Relaxed structures: β-Ga2O3/β-Al0.75Ga1.25O3 on β-AlIn0.25Ga0.75O3(001)

Each layer is strained to the substrate's lattice, and an alloy is one ordered cell. In a superlattice, the layers' middles were held while the interfaces relaxed.

A superlattice of the two layers (Al8Ga32O60), relaxed in r2SCAN:
100
Lattice="12.213 0 0 0 3.021 0 5.2131 0 27.9697" pbc="T T T"
O 7.903 1.51 0.635
O 1.813 0 0.65
Ga 4.727 1.51 1.15
Ga 10.858 0 1.151
O 5.745 0 1.421
O 11.875 1.51 1.447
Al 7.595 0 1.732
Al 1.516 1.51 1.751
O 9.435 0 2.372
O 3.338 1.51 2.412
O 1.368 0 3.116
O 7.403 1.51 3.085
Al 3.182 0 3.773
Ga 9.296 1.51 3.787
O 5.023 0 4.073
O 11.215 1.51 4.107
Ga 12.223 0 4.409
Ga 6.041 1.51 4.374
O 8.953 0 4.945
O 2.872 1.51 4.882
O 12.627 0 6.193
O 6.467 1.51 6.156
Ga 9.451 0 6.707
Ga 3.305 1.51 6.666
O 4.319 0 6.958
O 10.47 1.51 6.99
Al 6.168 0 7.258
Al 12.322 1.51 7.295
O 8.013 0 7.903
O 1.926 1.51 7.944
O 5.985 1.51 8.614
O 12.168 0 8.652
Al 1.771 0 9.307
Ga 7.873 1.51 9.32
O 3.607 0 9.61
O 9.796 1.51 9.636
Ga 10.805 0 9.94
Ga 4.626 1.51 9.91
O 13.674 1.51 10.417
O 7.531 0 10.477
O 11.198 0 11.726
O 5.052 1.51 11.696
Ga 8.025 0 12.24
Ga 14.114 1.51 12.199
O 2.908 0 12.513
O 9.037 1.51 12.525
Al 4.761 0 12.804
Al 10.888 1.51 12.829
O 6.603 0 13.454
O 12.721 1.51 13.459
O 10.701 0 14.172
O 4.589 1.51 14.158
Ga 12.584 0 14.879
Ga 6.462 1.51 14.876
O 14.486 0 15.218
O 8.371 1.51 15.213
Ga 9.383 0 15.499
Ga 3.282 1.51 15.496
O 6.104 0 16.037
O 12.218 1.51 16.038
O 9.844 0 17.273
O 3.741 1.51 17.272
Ga 6.579 0 17.811
Ga 12.687 1.51 17.812
O 13.685 0 18.102
O 7.579 1.51 18.102
Ga 15.588 0 18.439
Ga 9.482 1.51 18.439
O 5.261 0 19.129
O 11.368 1.51 19.129
O 9.314 0 19.841
O 15.421 1.51 19.841
Ga 11.201 0 20.532
Ga 5.094 1.51 20.532
O 13.104 0 20.869
O 6.997 1.51 20.869
Ga 7.996 0 21.16
Ga 14.102 1.51 21.16
O 4.73 0 21.694
O 10.836 1.51 21.694
O 8.463 0 22.933
O 14.569 1.51 22.933
Ga 5.197 0 23.467
Ga 11.303 1.51 23.467
O 12.304 0 23.753
O 6.196 1.51 23.754
Ga 14.205 0 24.098
Ga 8.097 1.51 24.097
O 16.092 0 24.785
O 9.982 1.51 24.782
O 7.931 0 25.502
O 14.042 1.51 25.505
Ga 9.818 0 26.185
Ga 15.933 1.51 26.187
O 11.72 0 26.505
O 5.623 1.51 26.52
Ga 6.619 0 26.832
Ga 12.715 1.51 26.819
O 15.578 0 27.356
O 9.452 1.51 27.351
